Relaxed structures: Fd-3m ScNi2(100) on Fm-3m TiC(100)

2 cells of ScNi2(100) on 5 of TiC(100), with [010] along [01-3]; the film is strained by +0.0% and +0.0% in the plane and +0.1% along its normal. The learned potential PET-MAD placed the film on the substrate, for up to three pairs of terminations. DFT then relaxed up to 6 Å on each side of the interface, with the rest of the substrate held and the rest of the film rigid, and the same atoms of each slab alone.

The interface (30 C, 28 Ni, 14 Sc and 30 Ti atoms), relaxed in r2SCAN+rVV10:
102
Lattice="3.0589 6.1178 0 -6.1178 3.0589 0 0 0 38.4" pbc="T T F"
C -0.001 0 7.407
C -3.06 3.059 7.407
C -0.001 3.059 7.407
C -3.06 6.118 7.407
C -0.001 6.118 7.407
Ti -1.531 1.53 7.508
Ti -4.59 4.589 7.508
Ti -1.531 4.589 7.508
Ti 1.528 4.589 7.508
Ti -1.531 7.648 7.508
Ti -0.001 0.002 9.597
C -1.531 1.529 9.581
Ti -3.06 3.061 9.597
Ti -0.001 3.061 9.597
C -4.59 4.588 9.581
C -1.531 4.588 9.581
C 1.528 4.588 9.581
Ti -3.06 6.12 9.597
Ti -0.001 6.12 9.597
C -1.531 7.647 9.581
Ti -1.531 1.532 11.742
C -3.059 3.058 11.734
C 0 3.058 11.734
Ti -4.589 4.591 11.742
Ti -1.531 4.591 11.742
Ti 1.528 4.591 11.742
C -3.059 6.117 11.734
C 0 6.117 11.734
C 3.059 6.117 11.734
Ti -1.53 7.65 11.742
Ti -0.003 0.003 13.882
C -1.53 1.528 13.907
Ti -3.059 3.061 13.881
Ti 0.001 3.06 13.882
C -4.589 4.594 13.907
C -1.531 4.593 13.909
C 1.529 4.59 13.922
Ti -3.058 6.12 13.882
Ti -0.003 6.119 13.883
C -1.529 7.647 13.91
Ti -1.532 1.525 16.016
C -3.06 3.061 16.035
Ti -4.587 4.598 16.016
Ti -1.524 4.577 16.026
Ti 1.529 4.591 16.027
Ti -1.535 7.664 16.024
C -0.001 0 16.076
C 0.001 3.064 16.076
C -3.06 6.13 16.079
C 0 6.112 16.081
Ti 0.017 0.051 18.139
Ti -0.018 3.016 18.139
Ti -3.058 3.062 18.082
Ti -3.031 6.11 18.112
Ti -0.031 6.131 18.117
C -1.526 1.505 18.273
C -4.592 4.62 18.274
C -1.555 4.581 18.294
C -1.508 7.662 18.31
C 1.53 4.592 18.489
Ni -4.247 2.326 20.131
Ni -1.847 3.835 20.123
Ni 0.412 4.46 20.17
Ni -3.434 7.785 20.16
Sc -1.837 1.124 20.52
Sc -4.271 5.022 20.52
Ni -0.375 2.764 21.803
Ni -5.727 3.384 21.804
Ni -1.092 5.024 21.953
Ni -1.937 7.246 21.956
Sc 1.544 4.603 22.53
Sc -3.046 3.078 22.585
Ni -1.136 1.178 23.485
Ni -4.96 4.973 23.483
Ni -2.668 5.718 23.562
Ni -0.366 6.55 23.565
Sc -0.734 3.849 24.326
Sc -2.299 8.422 24.327
Ni -2.639 1.942 25.227
Ni -3.455 4.211 25.227
Ni 1.181 5.759 25.212
Ni -4.215 6.511 25.21
Sc 0.012 1.547 26.049
Sc -1.517 6.136 26.049
Ni -4.199 2.692 26.917
Ni -1.893 3.46 26.915
Ni 0.389 4.221 26.917
Ni -3.423 8.049 26.915
Sc -3.81 5.372 27.726
Sc 0.778 6.902 27.726
Ni -0.372 2.699 28.655
Ni -5.721 3.455 28.653
Ni -1.133 4.984 28.653
Ni -1.901 7.287 28.655
Sc -3.045 3.078 29.362
Sc 1.544 4.607 29.362
Ni -1.183 1.148 30.279
Ni -4.912 5.004 30.277
Ni -2.712 5.737 30.279
Ni -0.324 6.533 30.277
Sc -0.75 3.84 31.079
Sc -2.279 8.429 31.079

The strained slab of Fd-3m ScNi2(100) alone (28 Ni and 14 Sc atoms), relaxed in r2SCAN+rVV10:
42
Lattice="3.0589 6.1178 0 -6.1178 3.0589 0 0 0 24" pbc="T T F"
Ni -4.163 2.716 6.587
Ni -1.925 3.462 6.586
Ni 0.425 4.245 6.587
Ni -3.454 8.05 6.586
Sc -3.811 5.383 7.114
Sc 0.778 6.912 7.114
Ni -0.368 2.706 8.157
Ni -5.721 3.471 8.157
Ni -1.133 5.001 8.157
Ni -1.898 7.295 8.157
Sc -3.044 3.089 8.909
Sc 1.544 4.618 8.909
Ni -1.125 1.179 9.824
Ni -4.965 4.998 9.824
Ni -2.655 5.768 9.824
Ni -0.376 6.527 9.824
Sc -0.75 3.854 10.67
Sc -2.28 8.442 10.67
Ni -2.662 1.938 11.525
Ni -3.429 4.239 11.526
Ni 1.16 5.768 11.526
Ni -4.191 6.527 11.525
Sc 0.014 1.56 12.362
Sc -1.516 6.148 12.362
Ni -4.198 2.704 13.229
Ni -1.892 3.473 13.228
Ni 0.39 4.234 13.229
Ni -3.421 8.061 13.228
Sc -3.809 5.385 14.039
Sc 0.78 6.914 14.039
Ni -0.371 2.711 14.968
Ni -5.72 3.467 14.966
Ni -1.132 4.997 14.966
Ni -1.9 7.3 14.968
Sc -3.043 3.09 15.675
Sc 1.545 4.62 15.675
Ni -1.182 1.161 16.592
Ni -4.911 5.016 16.59
Ni -2.711 5.749 16.592
Ni -0.323 6.546 16.59
Sc -0.749 3.853 17.392
Sc -2.278 8.441 17.392

The interface (30 C, 28 Ni, 14 Sc and 30 Ti atoms), relaxed in r2SCAN+rVV10:
102
Lattice="3.0589 6.1178 0 -6.1178 3.0589 0 0 0 38.4" pbc="T T F"
C -0.001 0 7.264
C -3.06 3.059 7.264
C -0.001 3.059 7.264
C -3.06 6.118 7.264
C -0.001 6.118 7.264
Ti -1.531 1.53 7.365
Ti -4.59 4.589 7.365
Ti -1.531 4.589 7.365
Ti 1.528 4.589 7.365
Ti -1.531 7.648 7.365
C -1.531 1.529 9.438
C -4.59 4.588 9.438
C -1.531 4.588 9.438
C 1.528 4.588 9.438
C -1.531 7.647 9.438
Ti -0.001 0.002 9.454
Ti -3.06 3.061 9.454
Ti -0.001 3.061 9.454
Ti -3.06 6.12 9.454
Ti -0.001 6.12 9.454
Ti -1.531 1.532 11.598
C -3.059 3.058 11.591
C 0 3.058 11.591
Ti -4.589 4.591 11.598
Ti -1.531 4.591 11.598
Ti 1.528 4.591 11.598
C -3.059 6.117 11.591
C 0 6.117 11.591
C 3.059 6.117 11.591
Ti -1.53 7.65 11.598
Ti -3.059 3.047 13.749
Ti 0.003 3.044 13.746
Ti -3.057 6.107 13.742
Ti -0.001 6.107 13.745
Ti -3.056 9.167 13.747
C -1.525 1.518 13.769
C -4.589 4.577 13.763
C -1.528 4.579 13.769
C 1.529 4.575 13.773
C -1.526 7.635 13.759
Ti -1.519 1.503 15.89
C -3.044 3.032 15.923
Ti -4.591 4.568 15.896
Ti -1.517 4.556 15.884
Ti 1.521 4.569 15.88
C -3.07 6.102 15.917
C 0.012 6.082 15.936
Ti -1.519 7.622 15.892
C -3.06 9.15 15.93
C 0.004 3.045 15.96
Ti -3.078 6.107 17.934
Ti -3.019 3.016 17.983
Ti 0.005 6.066 18.014
C -1.518 7.579 18.025
Ti -3.061 9.122 17.988
C -1.501 1.494 18.142
Ti 0.003 3.034 18.066
C -4.583 4.568 18.053
C -1.548 4.56 18.133
C 1.532 4.567 18.25
Ni -4.582 4.115 19.845
Ni -1.244 7.652 19.849
Ni 1.565 4.556 20.217
Sc -2.048 5.051 20.267
Sc -1.354 1.268 20.365
Ni -3.135 2.974 21.395
Ni -0.4 3.771 21.425
Ni -2.455 8.656 21.431
Sc -4.81 5.097 22.069
Sc -0.449 6.525 22.26
Ni -3.107 6.927 22.938
Ni -1.531 2.286 23.018
Ni -2.245 4.578 23.005
Ni 2.101 6.073 23.02
Sc -4.295 2.744 23.848
Sc 0.339 4.18 23.896
Ni -0.071 1.482 24.7
Ni -3.877 5.351 24.672
Ni -1.614 6.138 24.718
Ni 0.675 6.912 24.731
Sc -1.981 3.436 25.568
Sc -3.51 8.024 25.568
Ni 0.693 3.061 26.409
Ni -4.656 3.812 26.406
Ni -0.067 5.341 26.406
Ni -0.836 7.65 26.409
Sc -1.242 1.134 27.255
Sc -2.772 5.722 27.255
Ni -3.118 3.059 28.131
Ni -0.827 3.822 28.136
Ni 1.47 4.589 28.131
Ni -2.357 8.411 28.136
Sc -5.106 4.944 28.899
Sc -0.517 6.474 28.899
Ni -1.59 2.261 29.796
Ni -2.371 4.611 29.798
Ni 2.218 6.141 29.798
Ni -3.119 6.85 29.796
Sc -4.345 2.65 30.656
Sc 0.243 4.179 30.656
Ni -4.256 5.226 31.112
Ni 0.333 6.756 31.112

The strained slab of Fd-3m ScNi2(100) alone (28 Ni and 14 Sc atoms), relaxed in r2SCAN+rVV10:
42
Lattice="3.0589 6.1178 0 -6.1178 3.0589 0 0 0 25.6" pbc="T T F"
Ni 0.906 2.331 7.231
Ni -0.624 6.921 7.23
Sc -1.083 0.642 7.673
Sc -2.613 5.231 7.674
Ni -2.242 8.005 8.55
Ni -3.047 2.637 8.559
Ni -0.713 3.415 8.55
Ni 1.542 4.167 8.559
Sc -4.913 4.485 9.447
Sc -0.324 6.014 9.446
Ni -1.501 1.904 10.219
Ni -2.259 4.178 10.219
Ni 2.329 5.708 10.219
Ni -3.03 6.492 10.219
Sc -4.159 2.22 11.117
Sc 0.429 3.751 11.117
Ni -3.785 4.944 11.942
Ni 0.804 6.473 11.942
Ni 0.018 1.114 11.954
Ni -1.511 5.703 11.954
Sc -1.88 3.033 12.803
Sc -3.409 7.622 12.803
Ni 0.794 2.659 13.643
Ni -4.555 3.409 13.641
Ni 0.034 4.939 13.641
Ni -0.735 7.247 13.643
Sc -1.142 0.731 14.489
Sc -2.671 5.319 14.489
Ni -3.017 2.657 15.365
Ni -0.727 3.42 15.37
Ni 1.571 4.186 15.365
Ni -2.256 8.008 15.37
Sc -5.005 4.542 16.134
Sc -0.416 6.071 16.134
Ni -1.489 1.859 17.031
Ni -2.27 4.209 17.033
Ni 2.318 5.738 17.033
Ni -3.018 6.447 17.031
Sc -4.244 2.247 17.891
Sc 0.344 3.777 17.891
Ni -4.155 4.824 18.346
Ni 0.433 6.353 18.346

The interface (30 C, 28 Ni, 14 Sc and 30 Ti atoms), relaxed in r2SCAN+rVV10:
102
Lattice="3.0589 6.1178 0 -6.1178 3.0589 0 0 0 38.4" pbc="T T F"
C -0.001 0 7.47
C -3.06 3.059 7.47
C -0.001 3.059 7.47
C -3.06 6.118 7.47
C -0.001 6.118 7.47
Ti -1.531 1.53 7.571
Ti -4.59 4.589 7.571
Ti -1.531 4.589 7.571
Ti 1.528 4.589 7.571
Ti -1.531 7.648 7.571
C -1.531 1.529 9.644
C -4.59 4.588 9.644
C -1.531 4.588 9.644
C 1.528 4.588 9.644
C -1.531 7.647 9.644
Ti -0.001 0.002 9.66
Ti -3.06 3.061 9.66
Ti -0.001 3.061 9.66
Ti -3.06 6.12 9.66
Ti -0.001 6.12 9.66
Ti -1.531 1.532 11.804
C -3.059 3.058 11.797
C 0 3.058 11.797
Ti -4.589 4.591 11.804
Ti -1.531 4.591 11.804
Ti 1.528 4.591 11.804
C -3.059 6.117 11.797
C 0 6.117 11.797
C 3.059 6.117 11.797
Ti -1.53 7.65 11.804
Ti 0.001 0.001 13.943
Ti -3.059 3.06 13.945
Ti -0.002 3.06 13.943
Ti -3.06 6.12 13.949
Ti 0 6.118 13.949
C -1.532 1.533 13.976
C -4.587 4.587 13.976
C -1.528 4.591 13.967
C 1.529 4.59 13.978
C -1.532 7.647 13.967
Ti -1.535 1.523 16.087
C -3.059 3.06 16.128
C 0.012 3.056 16.127
Ti -4.584 4.597 16.087
Ti -1.528 4.6 16.086
Ti 1.529 4.59 16.085
C 3.046 6.123 16.127
Ti -1.532 7.638 16.086
C -3.063 6.117 16.155
C 0.003 6.121 16.155
Ti 0.028 3.043 18.15
Ti -0.028 0.019 18.15
Ti -3.059 3.06 18.156
C -1.518 4.578 18.268
Ti -3.057 6.117 18.259
Ti -0.002 6.122 18.259
C -1.542 7.66 18.269
C -1.522 1.551 18.386
C -4.596 4.57 18.384
C 1.529 4.59 18.419
Ni -1.323 1.404 20.334
Ni -4.79 4.716 20.331
Sc -1.355 4.105 20.363
Sc -1.707 8.135 20.364
Sc 1.528 4.589 20.738
Ni -2.817 5.823 21.168
Ni -0.241 6.419 21.166
Sc -3.059 3.063 22.304
Ni -0.376 2.655 22.461
Ni -5.74 3.47 22.46
Ni -1.192 4.968 22.801
Ni -1.864 7.275 22.802
Sc 0.925 6.578 23.35
Sc -3.981 5.665 23.352
Ni -4.254 2.749 24.439
Ni -1.862 3.377 24.439
Ni 0.368 4.167 24.384
Ni -3.425 8.077 24.384
Sc 0 1.534 25.187
Sc -1.528 6.123 25.2
Ni -2.676 1.917 26.079
Ni -3.44 4.211 26.077
Ni 1.148 5.74 26.077
Ni -4.205 6.505 26.079
Sc -0.764 3.83 26.941
Sc -2.294 8.418 26.941
Ni -1.155 1.149 27.774
Ni -4.961 4.979 27.776
Ni -2.684 5.737 27.774
Ni -0.372 6.508 27.776
Sc -3.057 3.065 28.652
Sc 1.532 4.594 28.652
Ni -0.38 2.679 29.427
Ni -5.734 3.448 29.426
Ni -1.146 4.978 29.426
Ni -1.909 7.268 29.427
Sc -3.822 5.359 30.441
Sc 0.767 6.888 30.441
Ni -4.154 2.697 30.993
Ni -1.949 3.433 30.999
Ni 0.434 4.227 30.993
Ni -3.478 8.022 30.999

The strained slab of Fd-3m ScNi2(100) alone (28 Ni and 14 Sc atoms), relaxed in r2SCAN+rVV10:
42
Lattice="3.0589 6.1178 0 -6.1178 3.0589 0 0 0 24" pbc="T T F"
Sc -0.762 3.831 6.606
Sc -2.291 8.42 6.606
Ni -1.202 1.137 7.39
Ni -4.914 4.996 7.39
Ni -2.731 5.725 7.39
Ni -0.326 6.526 7.39
Sc -3.056 3.067 8.327
Sc 1.532 4.596 8.327
Ni -0.381 2.684 9.015
Ni -5.734 3.448 9.015
Ni -1.146 4.978 9.015
Ni -1.91 7.273 9.015
Sc -3.823 5.36 9.951
Sc 0.766 6.89 9.951
Ni -4.212 2.682 10.769
Ni -1.903 3.451 10.769
Ni 0.376 4.211 10.769
Ni -3.432 8.04 10.769
Sc 0.001 1.538 11.633
Sc -1.528 6.126 11.633
Ni -2.675 1.92 12.472
Ni -3.439 4.214 12.47
Ni 1.149 5.743 12.47
Ni -4.204 6.508 12.472
Sc -0.763 3.833 13.333
Sc -2.293 8.421 13.333
Ni -1.154 1.152 14.167
Ni -4.96 4.982 14.169
Ni -2.683 5.74 14.167
Ni -0.371 6.511 14.169
Sc -3.056 3.068 15.045
Sc 1.533 4.597 15.045
Ni -0.379 2.682 15.819
Ni -5.734 3.451 15.819
Ni -1.145 4.981 15.819
Ni -1.908 7.271 15.819
Sc -3.821 5.362 16.834
Sc 0.768 6.892 16.834
Ni -4.153 2.7 17.386
Ni -1.948 3.436 17.391
Ni 0.435 4.23 17.386
Ni -3.478 8.025 17.391
